Relaxed structures from a DFT study of the hcp Ti(0001) / bcc W(110) junction

They can include metastable forms and reference structures, such as a clean host or a free molecule. Learned potentials proposed many of the starting structures, and made any amorphous part.

The stack (Ti71W75), relaxed in r2SCAN under constraints:
146
Lattice="7.7648 0 0 0 13.5876 0 0 0 34" pbc="T T F"
Ti 6.093 0.329 6.5
Ti 1.101 1.299 6.5
Ti 3.875 2.27 6.5
Ti 6.648 3.24 6.5
Ti 1.656 4.211 6.5
Ti 4.429 5.181 6.5
Ti 7.202 6.152 6.5
Ti 2.211 7.122 6.5
Ti 4.984 8.093 6.5
Ti 7.757 9.064 6.5
Ti 2.765 10.034 6.5
Ti 5.538 11.005 6.5
Ti 0.547 11.975 6.5
Ti 3.32 12.946 6.5
Ti 2.781 0.965 8.81
Ti 5.554 1.936 8.81
Ti 0.562 2.907 8.81
Ti 3.336 3.877 8.81
Ti 6.109 4.848 8.81
Ti 1.117 5.818 8.81
Ti 3.89 6.789 8.81
Ti 6.663 7.759 8.81
Ti 1.672 8.73 8.81
Ti 4.445 9.7 8.81
Ti 7.218 10.671 8.81
Ti 2.226 11.641 8.81
Ti 5 12.612 8.81
Ti 0.008 13.583 8.81
Ti 3.843 2.272 11.147
Ti 6.609 3.234 11.145
Ti 6.081 0.341 11.16
Ti 1.078 1.307 11.153
Ti 1.609 4.189 11.156
Ti 4.376 5.164 11.173
Ti 7.16 6.157 11.173
Ti 2.201 7.148 11.168
Ti 4.999 8.121 11.172
Ti 0.016 9.084 11.18
Ti 2.789 10.051 11.185
Ti 5.558 11.02 11.184
Ti 0.558 11.988 11.175
Ti 3.32 12.958 11.165
Ti 2.71 0.95 13.446
Ti 5.448 1.915 13.443
Ti 0.433 2.863 13.443
Ti 3.215 3.822 13.431
Ti 6.05 4.814 13.408
Ti 1.138 5.814 13.374
Ti 3.958 6.802 13.393
Ti 6.749 7.777 13.431
Ti 1.76 8.738 13.459
Ti 4.53 9.7 13.477
Ti 7.289 10.665 13.48
Ti 2.274 11.634 13.473
Ti 5.01 12.606 13.467
Ti 7.742 13.572 13.455
Ti 6.136 0.573 15.833
Ti 1.005 1.485 15.831
Ti 3.639 2.394 15.835
Ti 6.268 3.323 15.834
Ti 1.113 4.235 15.839
Ti 3.509 13.24 15.845
Ti 3.663 5.141 15.87
Ti 6.126 6.098 15.9
Ti 0.863 7.021 15.881
Ti 3.429 7.907 15.888
Ti 6.028 8.796 15.922
Ti 3.476 10.56 15.947
Ti 6.06 11.454 15.916
Ti 0.893 12.337 15.871
Ti 0.877 9.673 15.952
W 2.255 0.605 18.115
W 4.856 1.51 18.111
W 7.453 2.416 18.107
W 2.279 3.319 18.107
W 4.865 4.223 18.113
W 7.439 5.131 18.115
W 2.24 6.033 18.118
W 4.807 6.941 18.132
W 7.385 7.846 18.141
W 2.206 8.75 18.146
W 4.795 9.66 18.149
W 7.39 10.571 18.147
W 2.222 11.479 18.14
W 4.82 12.386 18.132
W 7.42 13.29 18.121
W 6.125 0.609 20.354
W 0.95 1.513 20.351
W 3.54 2.417 20.351
W 6.129 3.322 20.352
W 0.951 4.226 20.355
W 3.536 5.13 20.36
W 6.123 6.033 20.365
W 0.944 6.939 20.368
W 3.529 7.845 20.37
W 6.116 8.753 20.374
W 0.938 9.661 20.374
W 3.525 10.569 20.372
W 6.115 11.477 20.369
W 0.941 12.384 20.364
W 3.533 13.291 20.359
W 2.24 0.607 22.598
W 4.829 1.512 22.598
W 7.417 2.417 22.598
W 2.24 3.322 22.597
W 4.828 4.226 22.598
W 7.416 5.131 22.599
W 2.238 6.037 22.6
W 4.826 6.943 22.602
W 7.413 7.849 22.603
W 2.236 8.756 22.604
W 4.824 9.662 22.604
W 7.412 10.57 22.604
W 2.237 11.477 22.602
W 4.826 12.383 22.601
W 7.415 13.289 22.599
W 6.12 0.605 24.851
W 0.943 1.511 24.851
W 3.532 2.417 24.851
W 6.12 3.323 24.851
W 0.943 4.228 24.851
W 3.532 5.134 24.851
W 6.12 6.04 24.851
W 0.943 6.946 24.851
W 3.532 7.852 24.851
W 6.12 8.758 24.851
W 0.943 9.664 24.851
W 3.532 10.569 24.851
W 6.12 11.475 24.851
W 0.943 12.381 24.851
W 3.532 13.287 24.851
W 2.238 0.605 27.101
W 4.826 1.511 27.101
W 7.414 2.417 27.101
W 2.238 3.323 27.101
W 4.826 4.228 27.101
W 7.414 5.134 27.101
W 2.238 6.04 27.101
W 4.826 6.946 27.101
W 7.414 7.852 27.101
W 2.238 8.758 27.101
W 4.826 9.664 27.101
W 7.414 10.569 27.101
W 2.238 11.475 27.101
W 4.826 12.381 27.101
W 7.414 13.287 27.101

The stack (Ti70W75), relaxed in r2SCAN under constraints:
145
Lattice="7.7648 0 0 0 13.5876 0 0 0 34" pbc="T T F"
Ti 6.093 0.329 6.5
Ti 1.101 1.299 6.5
Ti 3.875 2.27 6.5
Ti 6.648 3.24 6.5
Ti 1.656 4.211 6.5
Ti 4.429 5.181 6.5
Ti 7.202 6.152 6.5
Ti 2.211 7.122 6.5
Ti 4.984 8.093 6.5
Ti 7.757 9.064 6.5
Ti 2.765 10.034 6.5
Ti 5.538 11.005 6.5
Ti 0.547 11.975 6.5
Ti 3.32 12.946 6.5
Ti 2.781 0.965 8.81
Ti 5.554 1.936 8.81
Ti 0.562 2.907 8.81
Ti 3.336 3.877 8.81
Ti 6.109 4.848 8.81
Ti 1.117 5.818 8.81
Ti 3.89 6.789 8.81
Ti 6.663 7.759 8.81
Ti 1.672 8.73 8.81
Ti 4.445 9.7 8.81
Ti 7.218 10.671 8.81
Ti 2.226 11.641 8.81
Ti 5 12.612 8.81
Ti 0.008 13.583 8.81
Ti 3.903 2.277 11.143
Ti 6.678 3.252 11.138
Ti 1.678 4.216 11.14
Ti 4.439 5.185 11.14
Ti 7.196 6.156 11.136
Ti 2.191 7.125 11.137
Ti 4.954 8.097 11.142
Ti 7.723 9.063 11.146
Ti 2.729 10.026 11.149
Ti 6.108 0.326 11.167
Ti 1.126 1.298 11.158
Ti 5.503 10.992 11.158
Ti 0.519 11.968 11.173
Ti 3.311 12.942 11.175
Ti 5.667 1.987 13.433
Ti 0.65 2.919 13.44
Ti 3.392 3.872 13.443
Ti 6.132 4.826 13.442
Ti 1.095 5.785 13.435
Ti 3.826 6.75 13.438
Ti 6.569 7.716 13.446
Ti 0.13 0.012 13.483
Ti 2.914 1.019 13.456
Ti 1.558 8.686 13.461
Ti 4.319 9.665 13.481
Ti 7.109 10.625 13.486
Ti 2.171 11.583 13.481
Ti 5.042 12.584 13.478
Ti 6.151 0.396 15.702
Ti 3.172 12.93 15.717
Ti 1.349 1.408 15.77
Ti 4.181 2.379 15.793
Ti 6.927 3.332 15.792
Ti 1.868 4.29 15.777
Ti 4.558 5.241 15.771
Ti 7.229 6.186 15.77
Ti 2.127 7.137 15.772
Ti 4.796 8.087 15.777
Ti 7.477 9.031 15.789
Ti 2.408 9.979 15.813
Ti 5.146 10.939 15.821
Ti 0.209 11.907 15.805
W 0.751 5.298 18.05
W 3.365 6.203 18.046
W 5.98 7.108 18.049
W 3.36 0.767 18.062
W 5.925 1.684 18.086
W 0.723 2.592 18.094
W 3.303 3.488 18.071
W 5.904 4.392 18.058
W 0.829 8.012 18.057
W 3.438 8.917 18.068
W 6.037 9.821 18.083
W 0.852 10.716 18.11
W 3.414 11.623 18.101
W 5.977 12.537 18.07
W 0.787 13.445 18.057
W 7.247 0.76 20.33
W 2.065 1.665 20.319
W 4.652 2.572 20.309
W 7.245 3.482 20.306
W 2.071 4.389 20.3
W 4.661 5.294 20.296
W 7.255 6.199 20.295
W 2.085 7.103 20.297
W 4.678 8.009 20.3
W 7.268 8.913 20.308
W 2.095 9.82 20.316
W 4.688 10.731 20.317
W 7.275 11.642 20.323
W 2.092 12.547 20.333
W 4.67 13.447 20.334
W 3.369 3.485 22.55
W 5.956 4.39 22.549
W 0.782 5.294 22.548
W 3.374 6.199 22.548
W 5.964 7.102 22.549
W 3.376 0.768 22.557
W 5.963 1.675 22.556
W 0.784 2.58 22.553
W 0.79 8.007 22.55
W 3.381 8.913 22.552
W 5.969 9.819 22.553
W 0.79 10.725 22.556
W 3.375 11.631 22.558
W 5.961 12.538 22.558
W 0.786 13.447 22.557
W 7.257 0.764 24.806
W 2.08 1.67 24.806
W 4.669 2.575 24.806
W 7.257 3.481 24.806
W 2.08 4.387 24.806
W 4.669 5.293 24.806
W 7.257 6.199 24.806
W 2.08 7.105 24.806
W 4.669 8.011 24.806
W 7.257 8.916 24.806
W 2.08 9.822 24.806
W 4.669 10.728 24.806
W 7.257 11.634 24.806
W 2.08 12.54 24.806
W 4.669 13.446 24.806
W 3.374 0.764 27.055
W 5.963 1.67 27.055
W 0.786 2.575 27.055
W 3.374 3.481 27.055
W 5.963 4.387 27.055
W 0.786 5.293 27.055
W 3.374 6.199 27.055
W 5.963 7.105 27.055
W 0.786 8.011 27.055
W 3.374 8.916 27.055
W 5.963 9.822 27.055
W 0.786 10.728 27.055
W 3.374 11.634 27.055
W 5.963 12.54 27.055
W 0.786 13.446 27.055

The stack (Ti71W75, net moment 22.3 μB), relaxed in r2SCAN under constraints:
146
Lattice="7.7648 0 0 0 13.5876 0 0 0 34" pbc="T T F"
Ti 6.093 0.329 6.5
Ti 1.101 1.299 6.5
Ti 3.875 2.27 6.5
Ti 6.648 3.24 6.5
Ti 1.656 4.211 6.5
Ti 4.429 5.181 6.5
Ti 7.202 6.152 6.5
Ti 2.211 7.122 6.5
Ti 4.984 8.093 6.5
Ti 7.757 9.064 6.5
Ti 2.765 10.034 6.5
Ti 5.538 11.005 6.5
Ti 0.547 11.975 6.5
Ti 3.32 12.946 6.5
Ti 2.781 0.965 8.81
Ti 5.554 1.936 8.81
Ti 0.562 2.907 8.81
Ti 3.336 3.877 8.81
Ti 6.109 4.848 8.81
Ti 1.117 5.818 8.81
Ti 3.89 6.789 8.81
Ti 6.663 7.759 8.81
Ti 1.672 8.73 8.81
Ti 4.445 9.7 8.81
Ti 7.218 10.671 8.81
Ti 2.226 11.641 8.81
Ti 5 12.612 8.81
Ti 0.008 13.583 8.81
Ti 6.086 0.332 11.188
Ti 1.083 1.302 11.186
Ti 3.851 2.268 11.174
Ti 6.62 3.225 11.174
Ti 1.615 4.178 11.189
Ti 4.374 5.156 11.205
Ti 7.162 6.154 11.204
Ti 2.21 7.153 11.196
Ti 5.013 8.117 11.203
Ti 0.027 9.071 11.209
Ti 2.786 10.04 11.21
Ti 5.556 11.027 11.207
Ti 0.566 11.994 11.196
Ti 3.332 12.953 11.194
Ti 6.048 4.789 13.428
Ti 1.143 5.799 13.397
Ti 3.973 6.795 13.428
Ti 2.718 0.935 13.483
Ti 5.463 1.903 13.475
Ti 0.446 2.858 13.485
Ti 3.223 3.806 13.471
Ti 6.765 7.764 13.461
Ti 1.77 8.725 13.499
Ti 4.53 9.701 13.494
Ti 7.283 10.657 13.49
Ti 2.274 11.629 13.494
Ti 5.011 12.608 13.508
Ti 7.742 13.567 13.493
Ti 6.147 0.574 15.884
Ti 1.03 1.48 15.88
Ti 3.676 2.389 15.874
Ti 6.295 3.313 15.885
Ti 1.108 4.241 15.899
Ti 3.645 5.166 15.9
Ti 6.16 6.089 15.913
Ti 0.936 6.977 15.939
Ti 3.463 7.914 15.934
Ti 6.033 8.811 15.94
Ti 0.9 12.324 15.904
Ti 3.525 13.236 15.903
Ti 0.888 9.649 15.977
Ti 3.477 10.565 15.955
Ti 6.047 11.461 15.95
W 2.271 0.6 18.165
W 4.873 1.507 18.16
W 7.472 2.411 18.16
W 2.3 3.316 18.16
W 4.883 4.225 18.162
W 7.455 5.127 18.17
W 2.261 6.031 18.177
W 4.829 6.942 18.182
W 7.403 7.842 18.192
W 2.222 8.748 18.197
W 4.81 9.659 18.196
W 7.402 10.565 18.192
W 2.234 11.472 18.186
W 4.833 12.38 18.185
W 7.435 13.284 18.17
W 6.142 0.604 20.406
W 0.968 1.508 20.403
W 3.558 2.414 20.403
W 6.146 3.318 20.405
W 0.969 4.221 20.41
W 3.555 5.127 20.413
W 6.14 6.031 20.419
W 0.961 6.936 20.422
W 3.547 7.843 20.424
W 6.133 8.75 20.426
W 0.954 9.657 20.426
W 3.542 10.565 20.425
W 6.133 11.472 20.42
W 0.957 12.379 20.414
W 3.549 13.286 20.41
W 2.257 0.603 22.652
W 4.846 1.508 22.651
W 7.435 2.413 22.651
W 2.258 3.317 22.651
W 4.845 4.222 22.653
W 7.433 5.127 22.654
W 2.256 6.033 22.655
W 4.843 6.939 22.657
W 7.43 7.846 22.658
W 2.253 8.752 22.659
W 4.841 9.659 22.658
W 7.43 10.566 22.658
W 2.254 11.473 22.656
W 4.844 12.379 22.655
W 7.433 13.285 22.653
W 6.138 0.601 24.907
W 0.961 1.507 24.907
W 3.55 2.413 24.907
W 6.138 3.319 24.907
W 0.961 4.224 24.907
W 3.55 5.13 24.907
W 6.138 6.036 24.907
W 0.961 6.942 24.907
W 3.55 7.848 24.907
W 6.138 8.754 24.907
W 0.961 9.659 24.907
W 3.55 10.565 24.907
W 6.138 11.471 24.907
W 0.961 12.377 24.907
W 3.55 13.283 24.907
W 2.255 0.601 27.156
W 4.844 1.507 27.156
W 7.432 2.413 27.156
W 2.255 3.319 27.156
W 4.844 4.224 27.156
W 7.432 5.13 27.156
W 2.255 6.036 27.156
W 4.844 6.942 27.156
W 7.432 7.848 27.156
W 2.255 8.754 27.156
W 4.844 9.659 27.156
W 7.432 10.565 27.156
W 2.255 11.471 27.156
W 4.844 12.377 27.156
W 7.432 13.283 27.156

One of the parted halves (Ti70), relaxed in r2SCAN with the first 28 atoms held:
70
Lattice="7.7648 0 0 0 13.5876 0 0 0 34" pbc="T T F"
Ti 6.093 0.329 6.5
Ti 1.101 1.299 6.5
Ti 3.875 2.27 6.5
Ti 6.648 3.24 6.5
Ti 1.656 4.211 6.5
Ti 4.429 5.181 6.5
Ti 7.202 6.152 6.5
Ti 2.211 7.122 6.5
Ti 4.984 8.093 6.5
Ti 7.757 9.064 6.5
Ti 2.765 10.034 6.5
Ti 5.538 11.005 6.5
Ti 0.547 11.975 6.5
Ti 3.32 12.946 6.5
Ti 2.781 0.965 8.81
Ti 5.554 1.936 8.81
Ti 0.562 2.907 8.81
Ti 3.336 3.877 8.81
Ti 6.109 4.848 8.81
Ti 1.117 5.818 8.81
Ti 3.89 6.789 8.81
Ti 6.663 7.759 8.81
Ti 1.672 8.73 8.81
Ti 4.445 9.7 8.81
Ti 7.218 10.671 8.81
Ti 2.226 11.641 8.81
Ti 5 12.612 8.81
Ti 0.008 13.583 8.81
Ti 6.086 0.333 11.133
Ti 1.096 1.302 11.134
Ti 3.869 2.273 11.133
Ti 6.64 3.242 11.133
Ti 1.649 4.214 11.133
Ti 4.422 5.186 11.134
Ti 7.198 6.155 11.134
Ti 2.204 7.124 11.133
Ti 4.976 8.095 11.133
Ti 7.75 9.068 11.134
Ti 2.759 10.038 11.134
Ti 5.534 11.007 11.134
Ti 0.539 11.977 11.133
Ti 3.312 12.949 11.133
Ti 2.791 0.965 13.508
Ti 5.559 1.936 13.51
Ti 0.565 2.907 13.507
Ti 3.339 3.871 13.506
Ti 6.114 4.845 13.506
Ti 1.126 5.816 13.509
Ti 3.893 6.791 13.51
Ti 6.665 7.759 13.506
Ti 1.674 8.722 13.506
Ti 4.454 9.698 13.507
Ti 7.226 10.672 13.512
Ti 2.226 11.645 13.508
Ti 5 12.606 13.506
Ti 0.012 13.576 13.506
Ti 6.095 0.325 15.655
Ti 1.104 1.298 15.653
Ti 3.878 2.27 15.664
Ti 6.651 3.242 15.662
Ti 1.66 4.209 15.66
Ti 4.432 5.18 15.655
Ti 7.205 6.152 15.656
Ti 2.213 7.123 15.665
Ti 4.988 8.093 15.662
Ti 7.76 9.061 15.659
Ti 2.767 10.034 15.65
Ti 5.54 11.005 15.661
Ti 0.549 11.977 15.668
Ti 3.323 12.946 15.661

One of the parted halves (Ti70, net moment 35.5 μB), relaxed in r2SCAN with the first 28 atoms held:
70
Lattice="7.7648 0 0 0 13.5876 0 0 0 34" pbc="T T F"
Ti 6.093 0.329 6.5
Ti 1.101 1.299 6.5
Ti 3.875 2.27 6.5
Ti 6.648 3.24 6.5
Ti 1.656 4.211 6.5
Ti 4.429 5.181 6.5
Ti 7.202 6.152 6.5
Ti 2.211 7.122 6.5
Ti 4.984 8.093 6.5
Ti 7.757 9.064 6.5
Ti 2.765 10.034 6.5
Ti 5.538 11.005 6.5
Ti 0.547 11.975 6.5
Ti 3.32 12.946 6.5
Ti 2.781 0.965 8.81
Ti 5.554 1.936 8.81
Ti 0.562 2.907 8.81
Ti 3.336 3.877 8.81
Ti 6.109 4.848 8.81
Ti 1.117 5.818 8.81
Ti 3.89 6.789 8.81
Ti 6.663 7.759 8.81
Ti 1.672 8.73 8.81
Ti 4.445 9.7 8.81
Ti 7.218 10.671 8.81
Ti 2.226 11.641 8.81
Ti 5 12.612 8.81
Ti 0.008 13.583 8.81
Ti 6.091 0.33 11.155
Ti 1.1 1.301 11.155
Ti 3.873 2.271 11.155
Ti 6.646 3.242 11.155
Ti 1.654 4.213 11.155
Ti 4.427 5.183 11.155
Ti 7.2 6.153 11.155
Ti 2.208 7.124 11.155
Ti 4.981 8.095 11.155
Ti 7.755 9.065 11.155
Ti 2.763 10.036 11.155
Ti 5.537 11.006 11.155
Ti 0.545 11.977 11.155
Ti 3.318 12.947 11.154
Ti 2.786 0.963 13.542
Ti 5.557 1.935 13.541
Ti 0.563 2.907 13.541
Ti 3.336 3.873 13.541
Ti 6.111 4.844 13.541
Ti 1.122 5.817 13.541
Ti 3.892 6.789 13.541
Ti 6.664 7.758 13.541
Ti 1.673 8.725 13.541
Ti 4.449 9.699 13.541
Ti 7.221 10.67 13.542
Ti 2.227 11.642 13.541
Ti 5 12.609 13.541
Ti 0.009 13.579 13.541
Ti 6.091 0.33 15.74
Ti 1.1 1.301 15.739
Ti 3.875 2.271 15.741
Ti 6.647 3.241 15.743
Ti 1.655 4.211 15.742
Ti 4.427 5.183 15.739
Ti 7.202 6.153 15.739
Ti 2.211 7.123 15.743
Ti 4.982 8.094 15.742
Ti 7.755 9.065 15.741
Ti 2.764 10.036 15.738
Ti 5.538 11.006 15.741
Ti 0.546 11.977 15.743
Ti 3.319 12.946 15.743

One of the parted halves (W75), relaxed in r2SCAN with the first 30 atoms held:
75
Lattice="7.7648 0 0 0 13.5876 0 0 0 34" pbc="T T F"
W 6.138 0.601 24.907
W 0.961 1.507 24.907
W 3.55 2.413 24.907
W 6.138 3.319 24.907
W 0.961 4.224 24.907
W 3.55 5.13 24.907
W 6.138 6.036 24.907
W 0.961 6.942 24.907
W 3.55 7.848 24.907
W 6.138 8.754 24.907
W 0.961 9.659 24.907
W 3.55 10.565 24.907
W 6.138 11.471 24.907
W 0.961 12.377 24.907
W 3.55 13.283 24.907
W 2.255 0.601 27.156
W 4.844 1.507 27.156
W 7.432 2.413 27.156
W 2.255 3.319 27.156
W 4.844 4.224 27.156
W 7.432 5.13 27.156
W 2.255 6.036 27.156
W 4.844 6.942 27.156
W 7.432 7.848 27.156
W 2.255 8.754 27.156
W 4.844 9.659 27.156
W 7.432 10.565 27.156
W 2.255 11.471 27.156
W 4.844 12.377 27.156
W 7.432 13.283 27.156
W 2.256 0.602 18.233
W 4.844 1.507 18.233
W 7.433 2.413 18.233
W 2.256 3.319 18.233
W 4.845 4.224 18.234
W 7.433 5.13 18.233
W 2.256 6.037 18.234
W 4.844 6.942 18.233
W 7.432 7.848 18.233
W 2.255 8.754 18.233
W 4.844 9.66 18.234
W 7.432 10.565 18.233
W 2.256 11.472 18.233
W 4.844 12.377 18.233
W 7.433 13.283 18.233
W 6.138 0.601 20.404
W 0.962 1.507 20.404
W 3.55 2.413 20.404
W 6.138 3.319 20.404
W 0.962 4.225 20.404
W 3.55 5.13 20.404
W 6.138 6.036 20.404
W 0.962 6.942 20.404
W 3.55 7.848 20.404
W 6.138 8.754 20.404
W 0.962 9.66 20.404
W 3.55 10.565 20.404
W 6.138 11.471 20.404
W 0.962 12.377 20.404
W 3.55 13.283 20.404
W 2.256 0.601 22.657
W 4.844 1.507 22.657
W 7.432 2.413 22.657
W 2.256 3.319 22.657
W 4.844 4.224 22.657
W 7.432 5.13 22.657
W 2.256 6.036 22.657
W 4.844 6.942 22.657
W 7.432 7.848 22.657
W 2.255 8.754 22.657
W 4.844 9.66 22.657
W 7.432 10.565 22.657
W 2.255 11.471 22.657
W 4.844 12.377 22.657
W 7.432 13.283 22.657
